Relaxed structures from a DFT study of Ga on Al's site at the threading mixed (a+c) dislocation in AlN (P63mc)

They can include metastable forms and reference structures, such as a clean host or a free molecule. Learned potentials proposed many of the starting structures, and made any amorphous part.

The defect in the dipole's cell (Al335GaN336, charge -1, net moment 1 μB), relaxed in r2SCAN:
672
Lattice="18.421 -18.8895 1.8583 18.7425 18.8895 -2.6399 0 0 9.9566" pbc="T T T"
N 16.732 11.739 -1.45
N 22.904 11.655 -1.532
Al 27.49 7.232 -1.399
N 19.847 11.698 -1.405
Al 25.942 9.852 -1.259
N 21.585 14.376 -1.253
Al 13.51 9.949 -1.177
N 18.522 14.422 -1.191
N 15.429 14.489 -1.215
Al 24.437 7.207 -1.075
Al 26.071 4.575 -1.044
Al 15.114 7.21 -1.007
Al 22.879 9.872 -0.989
Al 24.469 12.519 -1.005
Al 18.261 7.218 -0.883
Al 21.369 7.203 -0.907
Al 16.662 9.925 -0.933
Al 19.791 9.897 -0.879
Al 15.179 12.665 -0.883
N 20.411 17.101 -0.937
N 17.332 17.162 -0.899
Al 27.89 2.02 -0.776
Al 16.834 4.52 -0.803
Al 19.957 4.521 -0.774
Al 23.037 4.519 -0.846
Al 18.315 12.605 -0.762
Al 21.416 12.571 -0.801
Al 31.401 1.27 -0.651
Al 24.844 1.845 -0.69
Al 29.612 -0.52 -0.553
Al 34.517 1.022 -0.592
Al 18.678 1.822 -0.587
Al 21.765 1.819 -0.616
Al 17.004 15.337 -0.514
Al 20.099 15.287 -0.535
Al 26.681 -0.825 -0.439
N 31.878 4.688 -0.276
Al 18.918 18.012 -0.229
Al 9.445 0.453 -0.069
Al 33.417 3.718 -0.067
N 7.094 4.405 -0.016
Al 28.777 -3.5 0.124
Al 6.559 0.776 0.065
Al 3.504 0.867 0.083
Al 13.18 -3.682 0.239
N 28.988 4.635 0.344
N 8.828 7.076 0.284
Al 5.431 3.533 0.395
N 10.389 9.859 0.404
N 10.376 4.261 0.474
N 27.443 7.246 0.481
Al 30.443 -6.128 0.596
N 8.728 -4.671 0.645
N 30.58 -4.232 0.599
Al 8.622 3.429 0.601
N 11.966 7.102 0.639
N 25.902 9.879 0.625
Al 11.77 -6.376 0.718
Al 7.19 6.196 0.692
N 13.536 9.907 0.741
N 7.179 -7.28 0.803
Al 30.562 3.861 0.756
N 26.056 4.556 0.837
N 24.417 7.21 0.811
Al 29.022 6.392 0.902
N 15.133 7.185 0.907
N 22.856 9.888 0.903
N 24.42 12.559 0.883
Al 10.258 -9.025 0.988
Al 10.28 -3.878 1.012
N 32.68 -1.541 1.007
N 13.678 4.408 0.957
N 23.042 4.51 1.046
Al 10.363 6.118 1.03
N 18.271 7.211 1.021
N 21.367 7.202 0.988
N 16.67 9.927 0.978
N 19.785 9.906 1.02
N 15.165 12.667 1.022
Al 32.266 -3.418 1.121
N 27.93 1.948 1.109
N 16.855 4.495 1.105
N 19.973 4.508 1.127
Al 27.475 9.002 1.052
N 18.297 12.622 1.141
N 21.382 12.598 1.095
Al 8.75 -6.419 1.215
N 5.837 -4.58 1.183
N 31.406 1.402 1.245
N 24.856 1.828 1.207
Al 11.938 8.964 1.169
N 29.561 -0.561 1.331
N 34.51 1.052 1.311
N 12.501 1.611 1.327
N 15.603 1.764 1.309
N 18.696 1.803 1.315
N 21.781 1.805 1.284
Al 25.986 6.342 1.314
Al 13.544 11.74 1.34
Al 27.629 3.74 1.396
Al 13.558 6.258 1.409
Al 24.412 8.983 1.38
N 20.04 15.324 1.363
N 16.938 15.365 1.384
N 7.803 -1.972 1.509
N 20.51 -0.904 1.515
N 23.584 -0.898 1.486
N 26.637 -0.828 1.452
Al 12.159 3.441 1.536
Al 22.929 6.306 1.546
Al 15.082 9.017 1.458
N 4.741 -1.837 1.625
N 11.319 -1.334 1.635
N 14.348 -0.994 1.634
N 17.43 -0.916 1.561
Al 24.614 3.634 1.634
Al 16.716 6.316 1.596
Al 19.839 6.315 1.635
Al 18.223 9.018 1.592
Al 21.334 8.991 1.564
Al 16.695 11.737 1.628
Al 22.916 11.651 1.557
N 22.325 -14.392 1.719
N 19.214 -14.334 1.743
Al 7.394 -3.753 1.743
N 19.227 -3.611 1.741
N 22.308 -3.617 1.701
N 25.401 -3.598 1.721
Al 34.283 -0.788 1.684
Al 15.32 3.585 1.712
Al 21.547 3.613 1.745
Al 19.834 11.69 1.674
N 18.868 18.055 1.669
Al 31.323 -0.532 1.794
N 9.417 0.484 1.794
Al 26.457 0.996 1.849
Al 18.449 3.617 1.77
N 33.39 3.791 1.802
Al 21.557 14.357 1.829
Al 15.243 14.49 1.766
N 16.159 -14.261 1.907
N 20.93 -11.688 1.874
N 24.074 -11.746 1.922
N 22.539 -9.027 1.919
N 20.926 -6.318 1.86
N 24.044 -6.33 1.879
N 16.167 -3.632 1.861
Al 23.363 0.918 1.917
Al 29.557 1.335 1.896
Al 18.46 14.398 1.872
Al 18.852 -17.972 1.98
N 17.836 -11.642 1.982
N 19.425 -8.992 1.956
N 25.679 -9.049 2.026
N 17.837 -6.307 1.957
N 27.189 -6.302 2.02
Al 4.411 -3.646 2.003
N 28.487 -3.46 1.993
N 6.566 0.815 1.955
Al 14.126 0.836 2.007
N 3.521 0.895 1.982
Al 17.193 0.901 1.984
Al 20.275 0.909 1.961
N 16.342 -8.978 2.137
N 13.152 -3.758 2.106
Al 25.17 -1.769 2.142
Al 28.238 -1.619 2.14
Al 33.034 2.007 2.055
Al 20.372 17.075 2.136
Al 20.734 -15.298 2.23
N 14.777 -6.341 2.189
Al 19.007 -1.8 2.196
Al 22.085 -1.8 2.156
Al 11.176 0.523 2.178
Al 17.287 17.125 2.171
Al 17.671 -15.248 2.32
N 14.771 -11.603 2.262
Al 15.942 -1.823 2.279
Al 9.488 -1.484 2.339
Al 6.352 -1.02 2.293
N 5.452 3.566 2.302
Al 22.47 -12.622 2.425
Al 17.731 -4.505 2.447
Al 20.792 -4.508 2.357
Al 23.885 -4.504 2.354
Al 26.985 -4.452 2.441
Al 12.898 -1.969 2.398
Al 3.254 -0.926 2.361
Al 19.374 -12.58 2.461
Al 20.977 -9.906 2.507
Al 24.094 -9.941 2.539
N 13.268 -8.973 2.459
Al 19.398 -7.201 2.518
Al 22.492 -7.218 2.473
N 30.392 -6.307 2.489
N 8.637 3.434 2.493
N 30.424 3.732 2.526
Al 17.899 -9.879 2.624
Al 25.624 -7.216 2.555
N 11.718 -6.344 2.596
N 7.212 6.209 2.602
Al 16.319 -12.532 2.658
N 11.727 -11.598 2.683
Al 27.233 -9.974 2.717
Al 16.342 -7.203 2.695
Al 14.717 -4.552 2.656
Al 8.195 1.593 2.655
Al 5.114 1.739 2.669
Al 2.032 1.799 2.683
Al 28.759 -7.193 2.8
Al 30.339 -4.35 2.77
N 10.151 -3.663 2.782
Al 31.966 4.616 2.836
N 28.959 6.363 2.783
N 8.821 8.889 2.777
Al 14.841 -9.854 2.891
N 10.208 -8.998 2.868
N 27.427 8.979 2.935
Al 13.298 -7.211 3.019
Al 7.096 4.367 3.049
N 10.416 6.115 2.954
Al 13.298 -12.481 3.059
N 8.694 -6.364 3.093
Al 11.708 -4.558 3.112
N 32.168 -3.428 3.061
N 11.966 8.949 3.092
N 25.931 6.313 3.2
N 13.555 11.765 3.24
Al 11.79 -9.857 3.279
N 27.528 3.675 3.261
N 13.587 6.241 3.32
Al 8.795 7.066 3.35
N 24.375 8.967 3.269
N 12.143 3.447 3.429
N 22.889 6.284 3.441
N 15.098 9.018 3.371
N 22.902 11.656 3.447
Al 10.266 -7.252 3.462
N 24.548 3.597 3.526
Al 29.099 4.616 3.466
N 16.712 6.303 3.501
N 19.815 6.299 3.536
N 18.221 9.02 3.495
N 21.317 8.985 3.46
Al 10.338 9.853 3.493
N 16.707 11.764 3.538
N 7.293 -3.666 3.608
N 34.227 -0.768 3.569
N 15.3 3.563 3.619
N 21.499 3.584 3.644
Al 10.417 4.293 3.56
Al 27.49 7.232 3.58
N 19.84 11.701 3.574
N 31.297 -0.546 3.666
N 18.415 3.591 3.674
Al 11.948 7.124 3.7
Al 25.941 9.852 3.719
N 21.581 14.377 3.723
N 15.343 14.567 3.719
Al 8.844 -4.629 3.763
N 23.31 0.884 3.819
N 26.405 0.962 3.752
N 29.518 1.301 3.783
Al 13.499 9.946 3.819
N 18.51 14.425 3.774
N 18.863 -17.944 3.881
Al 7.225 -7.262 3.901
N 4.34 -3.599 3.894
N 14.099 0.8 3.903
N 17.156 0.867 3.883
N 20.229 0.876 3.862
N 33.02 2.048 3.932
Al 26.069 4.578 3.934
Al 24.436 7.208 3.903
N 25.123 -1.799 4.049
Al 32.613 -1.717 4.044
N 28.195 -1.64 4.027
Al 13.655 4.457 4.019
Al 15.111 7.21 3.975
Al 16.652 9.937 4.044
Al 22.878 9.872 3.989
Al 24.468 12.52 3.973
N 20.409 17.104 4.037
N 20.749 -15.272 4.132
N 18.961 -1.834 4.095
N 22.037 -1.832 4.058
N 11.156 0.552 4.053
Al 23.034 4.522 4.132
Al 18.258 7.222 4.095
Al 21.367 7.205 4.071
Al 19.788 9.9 4.099
Al 15.137 12.708 4.08
N 17.331 17.176 4.077
N 17.672 -15.22 4.214
N 15.898 -1.862 4.175
N 9.431 -1.379 4.24
N 6.294 -0.964 4.195
Al 27.884 2.021 4.193
Al 16.833 4.521 4.176
Al 19.955 4.523 4.205
Al 18.309 12.61 4.218
Al 21.414 12.571 4.177
N 22.479 -12.602 4.327
Al 5.845 -4.6 4.281
N 17.682 -4.535 4.34
N 20.748 -4.533 4.256
N 23.835 -4.53 4.261
N 26.895 -4.499 4.327
N 12.878 -2.024 4.277
N 3.199 -0.878 4.261
Al 31.391 1.237 4.311
Al 24.831 1.856 4.288
N 19.37 -12.562 4.357
N 20.966 -9.901 4.406
N 24.096 -9.941 4.445
N 19.365 -7.212 4.413
N 22.468 -7.231 4.375
Al 29.565 -0.511 4.445
Al 34.481 0.977 4.365
Al 12.502 1.68 4.397
Al 15.587 1.797 4.384
Al 18.674 1.824 4.391
Al 21.758 1.822 4.363
Al 20.099 15.289 4.439
N 16.302 -12.51 4.543
N 17.874 -9.873 4.515
N 25.603 -7.238 4.466
N 14.652 -4.588 4.539
Al 26.61 -0.784 4.55
N 8.145 1.658 4.546
Al 17.021 15.349 4.454
Al 17.376 -17.032 4.609
N 16.296 -7.217 4.584
Al 7.747 -2.046 4.608
Al 17.414 -0.891 4.639
Al 20.488 -0.886 4.594
Al 23.56 -0.876 4.565
N 1.989 1.843 4.582
N 5.074 1.787 4.568
N 28.707 -7.264 4.698
N 29.924 -4.527 4.671
Al 4.704 -1.869 4.702
Al 11.29 -1.213 4.73
Al 14.335 -0.95 4.71
N 31.88 4.676 4.701
Al 19.247 -14.372 4.826
Al 22.343 -14.422 4.793
N 14.801 -9.859 4.776
Al 19.21 -3.595 4.822
Al 22.278 -3.599 4.782
Al 25.349 -3.571 4.818
Al 28.386 -3.452 4.755
Al 18.925 18.018 4.751
N 13.256 -12.492 4.936
N 13.239 -7.238 4.902
Al 20.916 -6.307 4.938
Al 24.017 -6.314 4.949
Al 16.165 -3.606 4.948
Al 9.443 0.454 4.91
Al 33.416 3.698 4.906
Al 16.214 -14.309 4.999
Al 24.068 -11.758 4.992
Al 20.943 -11.703 4.953
Al 19.436 -8.992 5.038
Al 22.533 -9.024 4.995
Al 17.841 -6.295 5.042
N 11.622 -4.637 4.98
Al 6.556 0.777 5.044
N 7.095 4.409 4.965
Al 17.87 -11.66 5.069
Al 25.657 -9.045 5.092
Al 27.133 -6.265 5.085
Al 3.498 0.866 5.061
N 11.742 -9.879 5.16
Al 16.369 -8.978 5.226
Al 13.178 -3.683 5.218
N 10.208 -7.283 5.341
Al 14.797 -6.322 5.284
Al 30.26 -6.307 5.27
N 29.002 4.625 5.326
N 8.831 7.089 5.268
Al 14.827 -11.627 5.357
Al 5.431 3.534 5.374
N 10.389 9.904 5.409
N 10.378 4.266 5.455
N 27.446 7.242 5.459
Al 13.312 -8.988 5.554
N 8.726 -4.671 5.623
Al 8.623 3.433 5.581
N 11.967 7.119 5.617
N 25.904 9.877 5.603
Al 11.769 -6.377 5.697
Al 30.574 3.83 5.737
Al 7.193 6.203 5.674
N 13.517 9.978 5.733
Al 11.789 -11.628 5.782
N 7.178 -7.279 5.782
N 26.057 4.557 5.814
N 24.418 7.209 5.79
N 13.678 4.414 5.936
Al 29.027 6.385 5.879
N 15.125 7.203 5.886
N 16.668 9.936 5.95
N 22.857 9.886 5.881
N 24.422 12.557 5.86
Al 10.258 -9.025 5.966
Al 10.279 -3.879 5.99
N 32.691 -1.504 5.964
N 23.043 4.51 6.025
Al 10.366 6.127 6.01
N 18.269 7.214 5.998
N 21.367 7.202 5.967
Al 27.477 8.999 6.029
N 19.785 9.905 5.998
N 15.172 12.722 5.991
N 27.93 1.95 6.081
N 16.852 4.5 6.083
N 19.972 4.509 6.105
Al 11.939 8.989 6.15
N 18.306 12.625 6.121
N 21.387 12.596 6.073
Al 8.749 -6.419 6.193
N 5.835 -4.579 6.161
N 31.4 1.439 6.205
N 24.857 1.83 6.187
N 29.568 -0.531 6.32
N 34.505 1.075 6.27
N 12.501 1.613 6.305
N 15.603 1.766 6.287
N 18.695 1.805 6.294
N 21.78 1.805 6.263
Al 25.987 6.342 6.292
Al 13.492 11.868 6.302
N 20.077 15.327 6.337
N 26.63 -0.813 6.442
Al 27.631 3.74 6.369
Al 13.557 6.267 6.388
Al 15.071 9.045 6.432
Al 24.413 8.982 6.359
N 17.048 15.379 6.354
N 17.33 -16.993 6.503
Al 32.518 -3.252 6.54
N 7.802 -1.972 6.487
N 17.43 -0.915 6.54
N 20.509 -0.904 6.494
N 23.582 -0.896 6.465
Al 12.16 3.444 6.513
Al 22.929 6.306 6.525
Al 21.335 8.99 6.542
Al 22.919 11.649 6.535
N 4.739 -1.837 6.602
N 11.319 -1.333 6.613
N 14.348 -0.994 6.612
Al 24.615 3.635 6.614
Al 16.712 6.324 6.573
Al 19.838 6.316 6.613
Al 18.22 9.021 6.569
Al 16.692 11.74 6.595
N 18.901 18.065 6.648
N 22.324 -14.392 6.697
N 19.209 -14.339 6.721
Ga 30.154 -4.199 6.715
Al 7.394 -3.753 6.72
N 19.226 -3.612 6.721
N 22.308 -3.616 6.686
N 25.404 -3.588 6.728
N 28.393 -3.398 6.662
Al 34.305 -0.749 6.661
Al 15.32 3.588 6.69
Al 18.448 3.619 6.748
Al 21.547 3.614 6.724
Al 19.838 11.686 6.652
N 20.925 -6.319 6.839
N 16.167 -3.632 6.84
Al 31.331 -0.498 6.763
N 9.417 0.485 6.773
Al 26.461 1.006 6.838
N 33.39 3.799 6.78
Al 21.578 14.354 6.809
N 16.155 -14.27 6.883
N 20.929 -11.69 6.853
N 24.075 -11.743 6.902
N 19.425 -8.993 6.935
N 22.54 -9.025 6.899
N 17.836 -6.308 6.936
N 24.041 -6.326 6.856
N 6.566 0.817 6.933
Al 20.275 0.909 6.94
Al 23.364 0.92 6.896
Al 29.56 1.359 6.886
Al 18.522 14.396 6.863
Al 15.434 14.489 6.857
Al 18.838 -17.979 6.957
N 17.835 -11.645 6.961
N 25.683 -9.037 7.005
N 27.18 -6.256 7.001
Al 4.41 -3.646 6.98
Al 14.126 0.837 6.985
N 3.52 0.897 6.959
Al 17.193 0.902 6.962
Al 33.035 2.019 7.041
N 16.341 -8.979 7.115
N 13.153 -3.758 7.084
Al 22.087 -1.799 7.139
Al 25.173 -1.759 7.132
Al 28.257 -1.608 7.09
Al 20.394 17.075 7.117
Al 20.731 -15.299 7.208
N 14.771 -11.607 7.241
N 14.777 -6.341 7.167
N 30.337 -6.163 7.227
Al 19.008 -1.8 7.176
Al 11.176 0.524 7.156
Al 17.33 17.139 7.152
Al 17.663 -15.26 7.294
Al 20.794 -4.509 7.338
Al 23.895 -4.503 7.342
Al 15.942 -1.822 7.258
Al 9.488 -1.483 7.317
Al 6.352 -1.019 7.271
Al 3.256 -0.924 7.339
N 5.454 3.57 7.281
Al 19.372 -12.583 7.439
Al 22.471 -12.621 7.404
N 13.269 -8.975 7.437
Al 17.731 -4.506 7.426
Al 27.044 -4.412 7.445
Al 12.898 -1.969 7.376
Al 20.978 -9.906 7.485
Al 24.099 -9.934 7.517
Al 19.398 -7.202 7.496
Al 22.494 -7.216 7.451
Al 25.632 -7.199 7.531
N 8.639 3.437 7.472
N 30.425 3.729 7.513
Al 16.318 -12.539 7.635
Al 17.898 -9.881 7.602
N 11.719 -6.346 7.575
Al 14.717 -4.552 7.634
Al 8.195 1.595 7.633
Al 5.115 1.741 7.647
N 7.22 6.221 7.582
N 11.73 -11.601 7.661
Al 27.237 -9.952 7.708
Al 16.342 -7.204 7.674
Al 2.034 1.802 7.661
N 10.209 -9 7.847
Al 28.789 -7.1 7.765
N 10.153 -3.663 7.759
Al 31.964 4.621 7.815
N 28.959 6.363 7.76
Al 14.841 -9.858 7.869
N 10.42 6.123 7.931
N 27.427 8.978 7.913
Al 13.299 -12.491 8.035
Al 13.298 -7.212 7.997
Al 7.098 4.373 8.027
N 8.696 -6.366 8.071
Al 11.709 -4.558 8.09
N 11.983 8.958 8.064
N 27.527 3.669 8.236
N 25.932 6.311 8.179
N 24.376 8.966 8.248
N 13.585 11.792 8.236
Al 11.791 -9.861 8.257
N 32.58 -3.2 8.332
N 13.588 6.243 8.298
Al 8.806 7.085 8.326
N 15.108 9.019 8.341
Al 10.268 -7.254 8.44
N 12.143 3.45 8.406
Al 29.094 4.617 8.44
N 22.891 6.281 8.419
N 21.319 8.983 8.438
N 34.32 -0.678 8.549
N 24.552 3.592 8.506
Al 10.417 4.297 8.536
N 16.714 6.302 8.478
N 19.818 6.296 8.514
N 18.228 9.012 8.472
Al 10.39 9.916 8.452
N 7.298 -3.667 8.585
N 31.352 -0.485 8.628
N 15.3 3.563 8.597
N 21.502 3.581 8.623
Al 8.848 -4.63 8.741
N 26.426 0.946 8.74
N 18.417 3.59 8.652
Al 11.95 7.13 8.677
N 20.235 0.875 8.841
N 23.321 0.879 8.798
N 29.526 1.31 8.773
N 18.862 -17.939 8.859
Al 7.227 -7.264 8.879
N 4.354 -3.6 8.87
N 14.101 0.801 8.881
N 17.159 0.866 8.861
N 33.035 2.072 8.926
N 22.058 -1.833 9.039
N 25.165 -1.802 9.032
N 28.295 -1.719 9
N 11.158 0.552 9.031
Al 13.655 4.458 8.997
N 20.75 -15.269 9.11
N 18.97 -1.834 9.074
Al 32.738 -1.54 9.088
N 17.672 -15.215 9.188
N 20.773 -4.531 9.237
N 23.91 -4.525 9.245
N 15.902 -1.862 9.154
N 9.434 -1.38 9.218
N 6.3 -0.964 9.173
N 3.213 -0.876 9.238
N 19.372 -12.559 9.334
N 22.483 -12.597 9.306
Al 5.853 -4.603 9.259
N 17.691 -4.534 9.319
N 12.881 -2.024 9.255
N 20.972 -9.897 9.385
N 24.109 -9.929 9.424
N 19.373 -7.209 9.392
N 22.489 -7.222 9.355
N 25.655 -7.211 9.445
N 27.166 -4.443 9.372
Al 12.503 1.681 9.375
Al 15.589 1.797 9.362
N 16.303 -12.507 9.521
N 17.877 -9.871 9.493
N 14.655 -4.588 9.518
Al 23.588 -0.882 9.545
N 8.147 1.657 9.524
N 5.078 1.787 9.546
Al 17.376 -17.024 9.584
N 27.27 -9.96 9.62
N 16.299 -7.215 9.562
Al 7.751 -2.047 9.586
Al 17.419 -0.892 9.617
Al 20.5 -0.889 9.571
N 1.999 1.847 9.56
N 28.875 -7.117 9.7
Al 4.713 -1.87 9.681
Al 11.292 -1.213 9.708
Al 14.337 -0.95 9.688
Al 19.247 -14.369 9.803
Al 22.345 -14.419 9.771
N 14.802 -9.858 9.754
Al 19.224 -3.595 9.799
Al 22.318 -3.601 9.757
Al 25.465 -3.57 9.785
N 13.255 -12.49 9.913
Al 20.946 -11.7 9.931
N 13.24 -7.237 9.881
Al 20.927 -6.305 9.916
Al 24.047 -6.309 9.931
Al 16.17 -3.606 9.925
Al 16.215 -14.305 9.977
Al 24.072 -11.75 9.971
Al 17.872 -11.658 10.047
Al 19.439 -8.99 10.016
Al 22.54 -9.019 9.973
Al 17.846 -6.295 10.02
N 11.624 -4.637 9.958
N 11.743 -9.878 10.138
Al 25.673 -9.029 10.074
Al 27.213 -6.253 10.072
Al 16.371 -8.977 10.204
Al 14.827 -11.626 10.334
N 10.209 -7.283 10.319
Al 14.799 -6.322 10.262
Al 13.312 -8.987 10.532
Al 11.788 -11.627 10.76
N 17.353 -16.969 11.483
